Relaxed structures from a DFT study of (3-dimethylaminopropyl)dimethylindium adsorbed on fluorinated bixbyite In2O3(111), with 10.1 F per nm²

They can include metastable forms and reference structures, such as a clean host or a free molecule. Learned potentials proposed many of the starting structures, and made any amorphous part.

A slab (C7F18H18In49NO63), relaxed in r2SCAN+rVV10 with the first 40 atoms held:
156
Lattice="14.3236 0 0 -7.1618 12.4046 0 0 0 30" pbc="T T F"
O -0.072 6.263 5
O 1.769 9.211 5
O -1.705 9.331 5
O 3.417 6.011 5.369
O -3.668 6.436 5.37
O 0.243 12.359 5.369
O 10.505 0.03 5.508
O 8.788 2.981 5.468
O 1.933 3.287 5.507
O 5.347 3.3 5.468
O 7.343 6.12 5.468
O 9.039 9.083 5.508
In -0.003 8.268 5.784
In 6.966 1.944 5.857
In 9.152 5.06 5.857
In 5.36 5.396 5.857
In -1.804 5.543 5.966
In 3.259 8.071 5.965
In -1.462 11.191 5.966
In 10.611 2.016 6.104
In 3.6 2.203 6.105
In 1.517 5.307 6.093
In 7.268 8.181 6.105
In -3.327 8.433 6.094
In 1.802 11.065 6.093
In 0.326 2.225 6.333
In -5.4 11.005 6.333
In 5.066 11.575 6.333
O 1.904 0.682 6.372
O 12.775 1.308 6.37
O 6.798 10.41 6.373
O 5.116 0.781 6.595
O 11.085 4.04 6.595
O 5.277 7.579 6.595
O -0.346 4.232 6.854
O 3.665 9.989 6.854
O -3.326 10.585 6.854
O 1.596 7.308 7.069
O -1.633 7.364 7.07
O 0.03 10.133 7.069
O 7.26 2.211 7.907
O 5.387 5.049 7.948
O 8.808 5.156 7.915
O 10.554 1.824 8.217
O 3.431 2.361 8.213
O 7.46 8.193 8.232
O 1.974 11.628 8.341
O 1.901 4.91 8.39
O -3.932 8.275 8.361
O 0.313 1.995 8.52
O -5.608 11.146 8.495
O 5.315 11.676 8.462
In 5.347 1.281 8.714
In 12.578 1.352 8.785
In 10.521 4.039 8.76
In 5.595 7.089 8.79
In 6.863 10.197 8.831
In 2.057 0.852 8.899
In 7.151 4.097 8.922
In 0.032 4.163 9.044
In -3.583 10.277 8.967
In 3.557 10.332 8.964
In 8.732 1.175 9.094
In 1.742 6.992 9.114
In -2.075 7.376 9.124
In 0.253 10.499 9.131
In 3.741 4.258 9.216
In 8.916 6.947 9.15
O 5.176 9.053 9.541
O -3.228 12.308 9.498
O 6.839 0.124 9.65
O -1.931 3.407 9.569
O -0.293 6.313 9.601
O -1.575 9.466 9.562
O 3.777 6.477 9.748
O 1.819 9.065 9.73
O 10.77 5.918 9.791
O 5.515 3.063 9.861
O 7.105 5.94 9.917
O 8.916 3.277 9.954
O 12.718 0.916 10.873
O 1.804 0.782 11.02
O 7.188 10.465 10.974
O 3.696 10.841 11.011
O -3.816 10.103 11.128
O 9.053 0.868 11.158
O 3.112 3.661 11.174
O 8.77 7.506 11.243
O 0.153 4.052 11.262
F 1.713 6.51 11.299
O -2.046 7.457 11.507
O 0.158 10.624 11.506
In -1.593 2.941 11.714
F 5.883 7.529 11.68
In -1.651 9.462 11.73
In -3.634 12.167 11.675
In 0.074 0.023 11.85
In 7.116 0.257 11.837
F 5.269 5.177 11.756
In -0.367 6.178 11.788
In 5.353 9.607 11.788
In 4.965 3.035 11.901
In 3.803 6.654 11.875
In 1.991 9.668 11.9
F 7.069 3.577 12.027
In 7.348 5.919 12.03
In 10.52 6.441 11.968
In 10.887 0.229 12.055
O 5.159 0.974 12.08
In 9.111 2.949 12.078
In 8.786 9.375 12.169
F -2.196 4.955 12.388
O 9.189 5.005 12.534
F 0.257 8.262 12.475
O 3.619 8.583 12.525
O 11 2.242 12.632
In 1.715 3.772 12.748
F -0.226 1.789 13.01
F -5.404 11.401 13.023
F 5.501 11.575 12.961
F -2.215 10.933 13.051
F 2.374 11.367 13.22
F 7.877 1.542 13.325
F -4.126 8.19 13.312
F 7.008 9.215 13.256
F 3.064 5.506 13.358
F 0.348 5.42 13.533
F 4.993 3.386 13.908
F 6.597 5.929 13.93
H 3.598 1.478 14.235
C 2.117 3.008 14.729
H 5.511 0.986 14.763
H 2.095 0.859 14.891
C 2.816 1.677 14.972
H 8.08 2.914 15.066
H 2.721 3.836 15.1
H 1.151 3.036 15.237
H 8.542 4.589 15.452
In 5.881 4.407 15.58
H 3.713 5.998 15.581
C 7.912 3.749 15.745
C 5.719 1.046 15.829
H 6.765 1.32 15.951
H 5.555 0.056 16.282
C 3.448 1.626 16.372
C 4.353 5.659 16.393
N 4.862 2.058 16.461
H 3.387 0.601 16.774
H 8.177 3.441 16.756
H 4.808 6.522 16.878
H 2.866 2.267 17.041
H 3.751 5.116 17.123
C 5.216 2.16 17.879
H 6.271 2.422 17.976
H 5.048 1.211 18.409
H 4.614 2.935 18.354

A slab (C7F18H18In49NO63), relaxed in r2SCAN+rVV10 with the first 40 atoms held:
156
Lattice="14.3236 0 0 -7.1618 12.4046 0 0 0 30" pbc="T T F"
O -0.072 6.263 5
O 1.769 9.211 5
O -1.705 9.331 5
O 3.417 6.011 5.369
O -3.668 6.436 5.37
O 0.243 12.359 5.369
O 10.505 0.03 5.508
O 8.788 2.981 5.468
O 1.933 3.287 5.507
O 5.347 3.3 5.468
O 7.343 6.12 5.468
O 9.039 9.083 5.508
In -0.003 8.268 5.784
In 6.966 1.944 5.857
In 9.152 5.06 5.857
In 5.36 5.396 5.857
In -1.804 5.543 5.966
In 3.259 8.071 5.965
In -1.462 11.191 5.966
In 10.611 2.016 6.104
In 3.6 2.203 6.105
In 1.517 5.307 6.093
In 7.268 8.181 6.105
In -3.327 8.433 6.094
In 1.802 11.065 6.093
In 0.326 2.225 6.333
In -5.4 11.005 6.333
In 5.066 11.575 6.333
O 1.904 0.682 6.372
O 12.775 1.308 6.37
O 6.798 10.41 6.373
O 5.116 0.781 6.595
O 11.085 4.04 6.595
O 5.277 7.579 6.595
O -0.346 4.232 6.854
O 3.665 9.989 6.854
O -3.326 10.585 6.854
O 1.596 7.308 7.069
O -1.633 7.364 7.07
O 0.03 10.133 7.069
O 7.23 2.21 7.928
O 5.416 5.039 7.949
O 8.802 5.143 7.922
O 10.548 1.82 8.212
O 3.441 2.387 8.227
O 7.461 8.186 8.23
O 1.979 11.611 8.341
O 1.931 4.904 8.41
O -3.922 8.285 8.352
O 0.302 2.005 8.495
O -5.617 11.126 8.475
O 5.305 11.686 8.463
In 2.046 0.833 8.817
In 5.341 1.298 8.783
In 12.576 1.357 8.776
In 10.517 4.041 8.752
In 5.605 7.095 8.796
In 6.855 10.202 8.816
In 7.132 4.068 8.979
In 0.024 4.182 8.998
In -3.593 10.294 8.971
In 3.549 10.331 8.966
In 8.727 1.154 9.083
In 8.93 6.944 9.113
In 1.787 6.977 9.124
In -2.057 7.394 9.12
In 0.251 10.468 9.135
In 3.805 4.271 9.221
O 5.169 9.067 9.497
O -3.259 12.324 9.47
O 6.857 0.084 9.625
O -1.937 3.415 9.555
O -0.276 6.33 9.61
O -1.601 9.477 9.569
O 1.812 9.041 9.734
O 10.795 5.929 9.777
O 3.822 6.483 9.772
O 8.925 3.251 9.941
O 7.097 5.924 9.927
O 5.488 3.07 10.001
O 1.725 0.791 10.902
O 12.698 0.928 10.872
O 7.157 10.469 10.954
O 3.686 10.787 11.04
O -3.848 10.184 11.138
O 9.055 0.836 11.155
O 0.182 4.029 11.16
O 8.831 7.554 11.18
O 3.423 4.206 11.335
F 1.724 6.421 11.326
O -2.007 7.492 11.539
F 5.922 7.512 11.535
O 0.147 10.551 11.54
In -1.605 2.951 11.682
In -1.748 9.528 11.736
In 5.318 9.536 11.738
In -3.708 12.29 11.695
In 0.051 0.043 11.833
In 7.123 0.207 11.815
In -0.345 6.186 11.795
O 5.195 0.934 11.915
F 7.095 3.794 11.933
In 10.553 6.476 11.938
In 1.993 9.558 11.919
In 9.111 2.961 12.043
In 7.437 5.999 12.003
In 3.812 6.38 11.953
In 10.875 0.203 12.059
In 8.746 9.409 12.137
In 5.025 3.028 12.238
F -2.147 4.968 12.344
In 1.734 3.784 12.548
O 9.266 5.013 12.508
O 3.624 8.403 12.459
O 10.995 2.238 12.621
F 0.345 8.149 12.563
F -0.108 1.95 12.941
F 5.504 5.507 12.88
F -5.465 11.453 13.003
F 5.498 11.643 12.969
F 2.713 2.096 13.106
F -2.262 10.949 13.108
F 7.811 1.668 13.237
F 6.933 9.317 13.237
F 2.37 11.302 13.222
F -4.099 8.266 13.272
F 0.289 5.108 13.49
F 2.842 5.34 13.568
F 7.625 6.871 13.883
C 5.172 3.055 14.396
H 6.205 3.264 14.662
H 4.889 2.07 14.761
H 4.495 3.814 14.784
H 4.801 8.009 14.999
H 8.294 4.093 15.076
H 3.92 6.493 15.285
H 9.214 8.177 15.303
H 9.728 6.027 15.404
In 6.584 6.126 15.61
C 4.716 7.138 15.651
H 7.824 9.202 15.65
C 8.139 4.685 15.979
C 8.615 8.604 16.103
C 9.367 5.532 16.311
H 10.194 4.911 16.674
H 4.479 7.467 16.663
H -5.075 9.248 16.726
H 7.883 4.001 16.791
N 8.019 7.533 16.92
C 9.055 6.576 17.378
H 9.953 7.128 17.683
H 6.56 8.832 17.682
C 7.302 8.124 18.053
H 8.661 6.07 18.265
H 6.793 7.345 18.621
H 7.99 8.657 18.722

A slab (C7F18H18In49NO63), relaxed in r2SCAN+rVV10 with the first 40 atoms held:
156
Lattice="14.3236 0 0 -7.1618 12.4046 0 0 0 30" pbc="T T F"
O -0.072 6.263 5
O 1.769 9.211 5
O -1.705 9.331 5
O 3.417 6.011 5.369
O -3.668 6.436 5.37
O 0.243 12.359 5.369
O 10.505 0.03 5.508
O 8.788 2.981 5.468
O 1.933 3.287 5.507
O 5.347 3.3 5.468
O 7.343 6.12 5.468
O 9.039 9.083 5.508
In -0.003 8.268 5.784
In 6.966 1.944 5.857
In 9.152 5.06 5.857
In 5.36 5.396 5.857
In -1.804 5.543 5.966
In 3.259 8.071 5.965
In -1.462 11.191 5.966
In 10.611 2.016 6.104
In 3.6 2.203 6.105
In 1.517 5.307 6.093
In 7.268 8.181 6.105
In -3.327 8.433 6.094
In 1.802 11.065 6.093
In 0.326 2.225 6.333
In -5.4 11.005 6.333
In 5.066 11.575 6.333
O 1.904 0.682 6.372
O 12.775 1.308 6.37
O 6.798 10.41 6.373
O 5.116 0.781 6.595
O 11.085 4.04 6.595
O 5.277 7.579 6.595
O -0.346 4.232 6.854
O 3.665 9.989 6.854
O -3.326 10.585 6.854
O 1.596 7.308 7.069
O -1.633 7.364 7.07
O 0.03 10.133 7.069
O 7.256 2.189 7.936
O 5.423 5.042 7.942
O 8.799 5.15 7.937
O 10.55 1.837 8.234
O 3.445 2.368 8.237
O 7.458 8.167 8.251
O 1.91 4.918 8.38
O -3.928 8.272 8.401
O 1.985 11.605 8.377
O 0.3 1.998 8.541
O -5.596 11.148 8.512
O 5.304 11.674 8.498
In 5.363 1.275 8.734
In 10.525 4.045 8.739
In 12.576 1.345 8.774
In 5.589 7.086 8.773
In 6.87 10.196 8.815
In 2.059 0.845 8.871
In 7.14 4.077 8.91
In 0.015 4.197 8.976
In -3.573 10.292 8.976
In 3.559 10.292 8.967
In 8.748 1.144 9.094
In 3.771 4.291 9.136
In 1.762 6.992 9.113
In -2.069 7.384 9.117
In 0.258 10.475 9.135
In 8.912 6.936 9.15
O -3.212 12.327 9.542
O -1.943 3.404 9.588
O -0.295 6.329 9.618
O 5.202 9.033 9.553
O -1.575 9.466 9.598
O 6.878 0.121 9.715
O 1.812 9.045 9.749
O 10.764 5.904 9.837
O 3.802 6.478 9.761
O 5.49 3.081 9.93
O 8.914 3.287 9.978
O 7.057 5.87 9.984
O 1.823 0.872 11.025
O 12.683 0.962 10.972
O 7.173 10.46 10.973
O 3.715 10.728 11.054
O 9.168 0.875 11.196
O 0.206 4.086 11.155
O 3.299 4.188 11.238
O -3.824 10.143 11.155
F 1.687 6.508 11.34
O 8.761 7.453 11.262
O -2.033 7.449 11.584
O 0.189 10.571 11.584
In -1.514 2.974 11.656
F 5.809 7.345 11.707
In -3.609 12.236 11.721
In 0.113 0.021 11.835
In -0.359 6.187 11.81
In -1.683 9.48 11.757
In 5.338 9.456 11.753
In 7.155 0.21 11.877
In 3.758 6.367 11.935
In 1.999 9.53 11.933
In 9.074 2.899 12.014
In 4.913 3.056 11.974
In 10.522 6.443 11.958
In 10.934 0.1 12.079
O 5.24 1.035 12.133
F 7.045 3.595 12.115
In 7.35 5.915 12.05
In 8.765 9.385 12.138
F -2.22 4.879 12.387
O 3.609 8.381 12.491
In 1.705 3.766 12.587
F 0.268 8.179 12.604
O 9.252 4.918 12.731
F 5.342 5.116 12.754
O 11.052 2.219 12.872
F 0.065 2.07 12.971
F -5.447 11.43 13.03
F 5.571 11.647 13.018
F -2.214 10.991 13.064
F 6.953 9.164 13.203
F 3.158 2.481 13.317
F -4.147 8.225 13.288
F 2.443 11.304 13.276
F 7.984 1.548 13.354
F 0.211 5.075 13.525
F 2.786 5.361 13.536
F 7.513 6.507 14.032
C 11.001 2.526 14.305
H 11.321 3.562 14.428
H 9.957 2.434 14.629
H 11.576 0.554 14.938
H 12.907 1.702 14.865
H 7.419 3 14.944
H -2.757 6.091 14.886
In 8.985 5.234 14.995
C 11.853 1.595 15.133
H -3.795 7.426 15.433
C -3.602 6.361 15.526
H -1.002 3.763 15.66
C 7.59 3.773 15.692
H 6.654 4.299 15.885
H -3.336 6.103 16.55
C 11.615 1.879 16.614
H 7.939 3.305 16.612
C -1.283 3.822 16.713
H 10.607 1.544 16.879
N 11.697 3.301 16.929
H -1.251 4.874 16.999
H 12.324 1.286 17.22
H -0.527 3.279 17.305
C 11.277 3.533 18.3
H 10.255 3.178 18.439
H 11.305 4.602 18.518
H 11.924 3.02 19.033
